Relaxed structures from a DFT study of the 180° domain wall on (010) in polar orthorhombic (Pca21) Zr0.750Ti0.250O2

They can include metastable forms and reference structures, such as a clean host or a free molecule. Learned potentials proposed many of the starting structures, and made any amorphous part.

The alloy with the wall at one place (112 O, 14 Ti and 42 Zr atoms), relaxed in r2SCAN+rVV10:
168
Lattice="5.0298 5.2945 0 -5.0298 5.2945 0 0.3608 -0.0423 34.7941" pbc="T T T"
O -1.224 1.434 0.193
O 1.287 6.532 0.198
O -3.691 6.545 0.292
O -1.194 6.615 0.317
Zr 0.048 2.906 1.133
Zr 2.588 5.143 1.149
Ti -2.419 5.123 1.177
Zr 0.145 8.098 1.198
O -2.942 3.322 2.043
O 1.943 3.365 2.124
O -0.635 4.642 2.127
O -0.519 9.935 2.294
O -3.04 5.912 2.772
O 1.935 6 2.846
O -0.452 1.928 2.872
O -0.505 7.296 2.919
Ti 0.179 0.238 3.74
Zr -2.38 7.786 3.825
Zr 2.646 7.759 3.815
Zr 0.113 5.448 3.851
O -3.724 4.128 4.688
O -1.155 3.832 4.797
O 1.374 4.074 4.841
O -1.178 9.092 4.902
O 1.383 1.417 5.119
O 3.947 6.423 5.097
O -1.145 6.466 5.192
O 1.395 6.723 5.203
Zr -2.469 5.108 6.107
Zr 0.122 2.769 6.161
Zr 2.68 5.119 6.186
Zr 0.092 8.095 6.188
O -3.047 3.304 7.045
O -0.598 4.559 7.108
O 1.98 3.27 7.197
O -0.452 9.948 7.204
O -0.61 1.871 7.84
O -3.17 6.01 7.852
O 1.873 5.965 7.853
O -0.718 7.247 7.868
Ti 0.02 0.205 8.843
Zr -0.018 5.464 8.802
Ti -2.581 7.59 8.759
Zr 2.582 7.77 8.809
O 3.801 4.11 9.645
O 1.279 9.291 9.637
O 1.272 3.747 9.701
O -1.227 4.01 9.761
O 1.229 1.359 10.104
O -1.355 6.525 10.125
O 1.26 6.689 10.132
O 3.846 6.576 10.159
Ti 0.03 2.788 10.974
Zr 2.487 5.076 10.973
Zr -0.03 8.167 10.958
Ti -2.513 5.031 11.05
O -1.916 3.348 11.923
O 0.605 4.512 11.938
O 3.21 3.369 12.03
O 0.723 9.9 11.977
O 0.499 1.992 12.606
O -2.008 5.93 12.611
O 3.038 5.943 12.729
O 0.535 7.231 12.698
Zr 2.368 2.471 13.634
Zr -0.106 5.428 13.611
Zr 4.883 5.416 13.639
Zr 2.403 7.772 13.63
O -1.373 4.077 14.622
O 1.134 3.816 14.704
O 3.635 4.081 14.749
O 1.125 9.111 14.652
O 1.117 1.16 14.959
O 1.122 6.452 15.024
O -1.405 6.734 14.971
O 3.649 6.741 15.018
Zr -0.104 2.762 16.041
Zr -2.617 5.108 15.985
Zr -0.111 8.063 16.02
Zr 2.386 5.147 16.075
O -1.859 3.349 16.984
O 0.692 9.802 17.035
O 3.176 3.342 17.242
O 0.613 4.574 17.156
O -1.784 6.004 17.633
O 3.306 5.986 17.637
O 0.724 7.166 17.615
O 0.794 1.892 17.669
Ti -0.134 5.587 18.549
Ti 2.397 2.357 18.624
Zr 5.013 5.373 18.735
Zr 2.497 7.722 18.652
O -0.976 4.249 19.623
O 1.22 6.242 19.844
O 1.393 9.001 19.763
O 1.642 3.538 19.873
O -1.262 6.911 19.858
O -1.217 1.575 19.961
O -3.717 6.301 19.989
O 4.016 4.293 20.098
Zr -2.289 5.124 21.006
Zr 0.233 2.648 21.101
Zr 2.525 5.241 21.133
Zr 0.031 8.006 21.114
O -1.425 3.45 22.016
O -3.813 4.322 22.224
O 1.003 4.4 22.258
O 1.333 6.955 22.341
O -1.167 6.176 22.445
O 3.851 6.159 22.471
O -1.344 8.769 22.529
O 1.361 1.738 22.592
Ti 0.255 5.518 23.558
Zr 2.79 7.755 23.587
Zr 0.273 0.049 23.654
Ti -2.183 7.601 23.712
O -0.702 4.2 24.579
O 1.643 6.139 24.644
O 1.949 3.486 24.838
O -0.951 1.543 24.948
O -0.883 6.825 24.938
O 1.697 8.87 24.904
O -3.431 6.269 24.98
O -0.687 9.555 25.09
Zr 0.429 2.716 25.975
Zr -2.012 5.135 25.976
Zr 2.801 5.182 26.029
Ti 0.377 8.389 26.257
O -1.291 3.405 27.008
O 1.095 4.536 27.001
O -3.821 4.518 27.128
O -1.258 8.681 27.397
O 1.194 7.173 27.47
O 3.692 6.065 27.631
O 1.271 1.888 27.654
O -1.395 6.036 27.679
Zr -2.104 2.557 28.638
Ti -2.179 7.64 28.6
Zr 0.455 5.483 28.67
Zr 0.34 0.182 28.762
O 1.768 3.787 29.65
O -0.825 4.217 29.679
O 1.608 9.105 29.68
O -0.753 1.679 29.872
O -0.865 6.899 29.908
O 4.203 4.416 30.046
O 1.731 6.431 30.077
O -3.345 6.474 30.056
Zr 0.475 2.831 30.997
Zr -2.096 5.134 31.039
Ti 2.816 5.072 31.134
Zr 0.316 8.143 31.064
O -1.426 3.301 31.942
O 3.463 3.341 32.036
O -3.852 4.544 32.078
O 1.048 4.671 32.074
O 3.573 5.96 32.57
O 1.108 1.914 32.733
O -1.305 5.976 32.709
O 0.982 7.25 32.807
Zr 2.908 7.802 33.625
Zr 0.446 0.166 33.704
Ti 0.429 5.475 33.681
Zr -2.065 7.692 33.749
O -0.8 3.987 34.54
O 1.685 4.043 34.578
O -3.283 4.061 34.681
O -0.778 9.172 34.681

The alloy with the wall at one place (112 O, 14 Ti and 42 Zr atoms), relaxed in r2SCAN+rVV10:
168
Lattice="5.0298 5.2945 0 -5.0298 5.2945 0 0.3608 -0.0423 34.7941" pbc="T T T"
O -1.116 1.446 0.145
O 1.391 6.54 0.147
O -3.582 6.555 0.244
O -1.091 6.626 0.274
Zr 0.163 2.928 1.078
Ti -2.299 5.136 1.104
Zr 2.698 5.15 1.1
Zr 0.255 8.105 1.163
O -2.847 3.35 1.993
O 2.034 3.402 2.114
O -0.541 4.651 2.093
O -0.428 9.925 2.284
O -2.915 5.947 2.713
O -0.33 1.958 2.792
O 2.043 6.03 2.769
O -0.382 7.307 2.889
Ti -4.645 5.577 3.638
Zr -2.243 2.47 3.743
Zr 0.274 5.435 3.804
Zr -2.216 7.814 3.797
O -3.634 4.165 4.661
O -1.03 3.783 4.794
O 1.512 4.147 4.871
O -0.916 1.03 4.955
O -3.482 6.77 5.075
O 1.569 6.785 5.123
O -1.116 8.956 5.059
O -0.978 6.369 5.157
Zr 0.257 2.774 6.125
Zr -2.371 5.094 6.076
Zr 2.874 5.18 6.209
Zr 0.216 7.979 6.232
O -3.075 3.376 7.118
O -0.664 4.43 7.206
O 1.934 3.371 7.341
O -0.459 9.815 7.346
O -0.726 1.742 7.538
O -3.154 6.048 7.742
O 1.727 6.042 7.677
O -0.75 7.159 7.832
Ti -4.713 5.506 8.721
Zr 2.731 7.686 8.721
Zr 0.049 5.393 8.804
Ti -2.402 7.693 8.752
O -3.709 4.29 9.824
O 3.9 6.153 9.8
O 1.204 1.751 9.905
O -1.136 3.597 9.935
O -1.359 8.803 9.866
O 1.252 4.25 9.958
O 1.404 6.806 10.085
O -1.291 6.236 10.175
Ti 0.299 2.875 11.119
Zr 2.71 5.115 11.053
Zr 0.129 8.068 11.06
Ti -2.237 4.909 11.213
O 1.917 8.661 12.116
O -0.633 9.752 12.15
O 1.818 3.372 12.209
O -0.66 4.47 12.205
O -0.48 1.851 12.516
O -2.962 5.969 12.574
O 2.038 6.017 12.753
O -0.46 7.134 12.758
Zr -2.174 2.485 13.696
Zr -4.703 5.379 13.659
Zr -2.184 7.769 13.714
Zr 0.334 5.391 13.765
O -3.412 4.091 14.725
O -0.882 3.774 14.821
O -0.908 9.073 14.754
O 1.628 4.093 14.851
O -0.885 1.144 15.011
O -0.894 6.438 15.136
O -3.409 6.718 15.05
O 1.633 6.739 15.105
Zr 0.4 2.763 16.137
Zr -2.173 5.104 16.123
Zr 2.902 5.131 16.133
Zr 0.348 8.055 16.103
O -0.284 9.875 17.046
O -2.834 3.319 17.07
O 2.27 3.256 17.192
O -0.275 4.608 17.164
O -0.446 1.866 17.734
O 2.026 5.945 17.797
O -2.878 6.033 17.8
O -0.388 7.189 17.837
Ti 0.217 5.558 18.688
Zr 0.307 0.134 18.788
Ti -2.275 7.714 18.8
Zr 2.799 7.705 18.783
O 1.574 3.772 19.726
O -0.913 4.088 19.655
O 1.542 9.152 19.678
O -1.021 9.261 19.694
O -0.966 1.23 20.115
O -3.46 6.633 20.088
O -1.004 6.574 20.053
O 1.494 6.567 20.102
Zr -2.188 5.087 21.028
Zr 0.244 8.059 21.021
Zr 0.309 2.789 21.089
Zr 2.752 5.059 21.06
O -1.575 3.272 21.959
O -4.032 4.542 22.002
O 0.909 4.611 22.136
O -1.558 8.577 22.184
O 3.58 5.933 22.694
O 0.951 7.208 22.701
O 1.1 1.931 22.756
O -1.511 5.96 22.765
Ti 0.225 5.589 23.614
Zr 0.336 0.105 23.699
Ti -2.194 7.643 23.704
Zr 2.79 7.672 23.674
O -0.706 4.162 24.602
O 1.893 3.558 24.764
O 1.602 6.194 24.799
O 1.673 8.978 24.795
O -0.75 9.44 24.89
O -0.928 1.472 25.03
O -3.397 6.357 25.019
O -0.871 6.858 25.014
Zr 0.443 2.756 25.959
Zr -2.031 5.119 25.971
Zr 2.866 5.121 26.008
Ti 0.349 8.283 26.15
O -1.324 3.38 26.989
O -3.915 4.53 27.017
O 1.109 4.54 26.986
O -1.288 8.632 27.265
O 1.159 7.215 27.478
O 1.254 1.915 27.663
O -1.422 6.002 27.691
O 3.658 6.012 27.665
Zr -2.06 2.516 28.641
Zr 0.485 5.49 28.644
Ti -2.157 7.64 28.573
Zr 0.399 0.171 28.712
O -3.359 3.827 29.623
O 1.824 3.799 29.619
O -0.763 4.182 29.642
O -0.732 1.617 29.91
O -0.828 6.887 29.884
O 4.253 4.361 29.954
O -3.298 6.484 30.02
O 1.757 6.446 30.054
Zr 0.536 2.83 30.96
Zr -2.028 5.145 30.991
Zr 0.386 8.14 31.014
Ti 2.92 5.093 31.071
O -1.357 3.32 31.909
O 3.555 3.369 31.996
O -3.793 4.559 32.014
O 1.137 4.682 32.031
O 3.655 5.964 32.533
O 1.196 1.932 32.693
O -1.222 5.988 32.658
O 1.064 7.265 32.766
Zr -2.028 2.51 33.59
Ti 0.533 5.489 33.62
Zr 0.543 0.176 33.657
Zr -1.961 7.705 33.702
O -0.7 4.005 34.498
O 1.798 4.051 34.531
O -3.18 4.073 34.623
O -0.667 9.178 34.645

The alloy with the wall at one place (112 O, 14 Ti and 42 Zr atoms), relaxed in r2SCAN+rVV10:
168
Lattice="5.0298 5.2945 0 -5.0298 5.2945 0 0.3608 -0.0423 34.7941" pbc="T T T"
O -1.165 1.446 0.135
O 1.339 6.537 0.132
O -3.632 6.554 0.228
O -1.149 6.63 0.266
Zr 0.118 2.931 1.058
Ti -2.341 5.141 1.073
Zr 2.65 5.148 1.077
Zr 0.212 8.103 1.143
O -2.886 3.349 1.974
O 1.992 3.406 2.11
O -0.578 4.649 2.084
O -0.464 9.921 2.275
O -2.946 5.95 2.699
O -0.357 1.956 2.777
O 2.019 6.031 2.756
O -0.408 7.302 2.878
Ti -4.666 5.577 3.611
Zr -2.263 2.473 3.719
Zr 0.26 5.429 3.786
Zr -2.236 7.812 3.777
O -3.654 4.161 4.652
O -1.046 3.777 4.789
O -0.925 1.026 4.939
O 1.497 4.15 4.872
O -3.488 6.771 5.069
O 1.563 6.786 5.109
O -1.137 8.946 5.054
O -0.982 6.359 5.152
Zr 0.253 2.777 6.11
Zr -2.38 5.085 6.057
Zr 2.879 5.181 6.197
Zr 0.214 7.978 6.208
O -3.087 3.374 7.111
O -0.684 4.407 7.222
O -0.464 9.802 7.342
O 1.915 3.378 7.365
O -0.717 1.725 7.514
O -3.139 6.04 7.731
O 1.739 6.039 7.669
O -0.732 7.152 7.825
Ti -4.704 5.505 8.702
Ti -2.376 7.666 8.725
Zr 2.759 7.692 8.697
Zr 0.076 5.391 8.788
O -3.727 4.32 9.845
O 3.905 6.122 9.763
O 1.204 1.795 9.88
O -1.404 8.775 9.899
O -1.15 3.564 9.976
O 1.204 4.324 10.066
O 1.432 6.852 10.064
O -1.269 6.201 10.169
Ti 0.317 2.88 11.13
Zr 2.742 5.138 11.071
Zr 0.132 8.056 11.056
Ti -2.239 4.9 11.219
O 1.837 8.723 12.18
O -0.696 9.679 12.218
O 1.746 3.447 12.318
O -0.76 4.38 12.324
O -0.471 1.779 12.446
O -2.953 6.032 12.512
O 2.066 6.083 12.729
O -0.44 7.065 12.721
Zr -4.599 5.337 13.626
Zr -2.052 2.529 13.662
Zr -2.088 7.804 13.695
Zr 0.439 5.352 13.75
O -3.284 4.132 14.749
O -0.796 9.039 14.781
O -0.757 3.72 14.9
O 1.738 4.146 14.919
O -0.754 1.105 14.958
O -3.273 6.753 15.03
O -0.745 6.389 15.131
O 1.781 6.791 15.094
Zr -2.032 5.093 16.136
Zr 3.038 5.184 16.148
Zr 0.473 8.043 16.105
Zr 0.553 2.737 16.18
O -2.811 3.365 17.143
O -0.23 9.849 17.091
O 2.337 3.3 17.283
O -0.242 4.54 17.332
O -0.426 1.831 17.681
O -2.841 6.048 17.724
O 2.093 5.979 17.787
O -0.334 7.167 17.785
Ti -1.95 7.628 18.676
Zr -2.101 2.479 18.819
Zr -4.588 5.44 18.767
Ti 0.499 5.449 18.773
O -0.979 9.007 19.709
O -3.401 4.099 19.775
O -0.899 3.727 19.91
O 1.515 4.246 19.854
O -0.756 6.361 20.037
O -3.244 6.81 20.045
O -0.8 1.126 20.116
O 1.696 6.768 20.144
Zr 0.481 2.779 21.135
Zr -2.061 5.117 21.123
Zr 2.888 5.12 21.126
Zr 0.35 8.062 21.086
O -0.27 9.868 22.036
O -2.84 3.349 22.098
O 2.349 3.265 22.159
O -0.215 4.622 22.197
O -0.355 1.897 22.764
O -2.805 6.02 22.808
O 2.086 5.958 22.82
O -0.368 7.174 22.81
Ti 0.288 5.577 23.722
Zr 0.376 0.117 23.753
Ti -2.166 7.732 23.785
Zr 2.843 7.72 23.759
O 1.648 3.838 24.617
O -0.875 4.111 24.639
O 1.588 9.135 24.718
O -0.908 9.186 24.704
O -0.897 1.208 25.099
O -0.881 6.615 25.116
O -3.377 6.684 25.057
O 1.551 6.661 25.118
Zr 0.359 2.844 25.953
Zr 2.861 5.039 26.008
Zr -2.167 5.118 26.003
Ti 0.381 8.08 26.008
O -1.49 3.322 26.95
O 0.901 9.845 26.905
O 0.992 4.599 26.951
O -1.51 8.56 27.153
O 0.962 7.286 27.606
O 1.066 1.956 27.699
O 3.471 5.955 27.72
O -1.604 5.95 27.758
Ti -2.267 7.639 28.552
Zr 0.318 0.151 28.668
Zr 0.397 5.498 28.664
Zr 2.883 7.775 28.667
O 1.737 3.822 29.612
O -0.838 4.129 29.616
O 1.606 9.141 29.598
O 4.171 4.296 29.88
O -0.924 6.852 29.904
O -0.854 1.534 29.97
O -3.402 6.487 30.012
O 1.658 6.462 30.074
Zr 0.456 2.82 30.944
Zr -2.106 5.148 30.958
Ti 2.893 5.11 31.026
Zr 0.314 8.133 30.99
O -1.434 3.325 31.894
O 3.498 3.388 31.976
O -3.874 4.564 31.985
O 1.07 4.684 32.013
O 3.585 5.958 32.533
O -1.301 5.982 32.644
O 1.13 1.942 32.682
O 0.988 7.271 32.759
Zr 0.487 0.177 33.639
Ti 0.475 5.489 33.581
Zr 2.945 7.799 33.577
Zr -2.014 7.707 33.679
O -0.755 4.006 34.486
O 1.749 4.045 34.517
O -3.231 4.073 34.603
O -0.716 9.178 34.632
